Relaxed surfaces of GeGa2Te2Si (R3m)

Miller indices refer to the conventional cell with roughly a = 4.0 Å, c = 34.7 Å. A slab's termination, or an adsorbate's site, needn't be the most stable one. Unless it was free, the lattice is the bulk crystal's, which may come from another functional.

A (0001) slab (2 Ga, 1 Ge, 1 Si and 2 Te atoms), relaxed in r2SCAN+rVV10 with the first 2 atoms held:
6
Lattice="4.0135 0 0 -2.0068 3.4758 0 0 0 22.384" pbc="T T F"
Si 2.007 1.159 10.792
Ge 0 2.317 11.547
Te 0 0 7.132
Ga 2.007 1.159 8.407
Ga 0 2.317 13.976
Te 0 0 15.252

A (11-20) slab (12 Ga, 6 Ge, 6 Si and 12 Te atoms), relaxed in r2SCAN+rVV10:
36
Lattice="6.9516 0 0 2.3172 11.6547 0 0 0 24.2938" pbc="T T F"
Ga 4.388 4.409 6.644
Te 4.281 9.333 6.73
Te 4.964 1.929 6.918
Ge 6.668 5.758 6.976
Ga 6.393 8.108 7.411
Si 2.045 4.871 7.595
Te 1.525 2.526 8.692
Te 7.826 9.762 8.902
Ga 3.236 8.548 8.972
Ga 5.859 3.041 9.116
Si 5.632 5.448 9.208
Ge 3.259 6.148 9.292
Te 4.388 9.88 11.034
Ge 6.85 6.263 11.115
Ga 6.769 8.694 11.137
Te 4.735 1.73 11.169
Ga 2.419 3.082 11.153
Si 2.193 5.456 11.286
Si 5.669 5.456 13.008
Te 1.259 1.73 13.125
Ga 5.895 3.082 13.141
Ge 3.374 6.263 13.179
Ga 3.294 8.694 13.157
Te 7.863 9.88 13.259
Ge 6.735 6.148 15.001
Si 2.156 5.448 15.085
Ga 2.383 3.041 15.178
Ga 6.711 8.548 15.322
Te 4.35 9.762 15.391
Te 5.001 2.526 15.601
Si 5.521 4.871 16.698
Ga 2.917 8.108 16.883
Ge 3.192 5.758 17.318
Te 1.488 1.929 17.375
Te 7.757 9.333 17.564
Ga 0.912 4.409 17.65

A (10-11) slab (10 Ga, 5 Ge, 5 Si and 10 Te atoms), relaxed in r2SCAN+rVV10 with the first 15 atoms held:
30
Lattice="4.0135 0 0 -2.0068 11.7121 0 0 0 31.3135" pbc="T T F"
Si 0 5.876 11.816
Ga 0 3.503 12.052
Te 2.007 10.431 12.528
Te 2.007 2.347 13.332
Ga 0 9.274 13.807
Ge 0 6.857 14.047
Si 2.007 6.22 15.275
Ga 2.007 3.847 15.511
Te 0 10.775 15.987
Te 0 2.69 16.79
Ga 2.007 9.618 17.266
Ge 2.007 7.201 17.506
Si 0 6.563 18.734
Ga 0 4.191 18.97
Te 2.007 11.118 19.445
Ge 0 7.246 7.184
Si 2.007 6.256 8.232
Ga 2.007 4.017 8.845
Te 0 9.54 8.773
Te 0 2.439 9.555
Ga 2.007 8.899 10.363
Ge 2.007 6.481 10.653
Te 2.007 3.21 20.392
Ga 0 9.911 20.651
Ge 0 7.504 20.888
Si 2.007 6.884 22.111
Ga 2.007 4.546 22.796
Ga 2.007 8.992 23.258
Te 0 10.727 23.312
Te 0 3.674 24.114

A (0 1 -1 14) slab (12 Ga, 6 Ge, 6 Si and 12 Te atoms), relaxed in r2SCAN+rVV10 with the first 19 atoms held:
36
Lattice="4.0135 0 0 0 19.9733 0 0 0 28.9702" pbc="T T F"
Ga 2.007 3.882 11.548
Si 0 8.095 11.456
Te 2.007 15.404 11.699
Te 2.007 19.346 13.215
Ge 0 6.655 13.422
Ga 2.007 10.894 13.366
Si 2.007 5.273 13.484
Ga 0 1.059 13.576
Te 0 12.581 13.728
Te 0 16.523 15.243
Ge 2.007 3.832 15.45
Ga 0 8.072 15.394
Si 0 2.45 15.512
Ga 2.007 18.209 15.604
Te 2.007 9.758 15.756
Te 2.007 13.7 17.271
Ga 2.007 5.249 17.422
Ge 0 1.009 17.478
Si 2.007 19.601 17.54
Te 0 8.068 7.184
Ga 2.007 9.499 8.107
Te 2.007 5.013 9.115
Ge 0 12.484 9.317
Ga 0 6.67 9.545
Si 2.007 11.196 9.726
Te 0 2.204 11.179
Ge 2.007 9.434 11.411
Ga 0 13.869 11.376
Ga 0 15.232 17.607
Te 0 6.924 17.795
Ge 2.007 17.952 19.319
Ga 0 2.471 19.421
Si 0 16.659 19.537
Te 2.007 4.124 19.862
Ga 2.007 19.688 20.971
Te 0 1.153 21.86
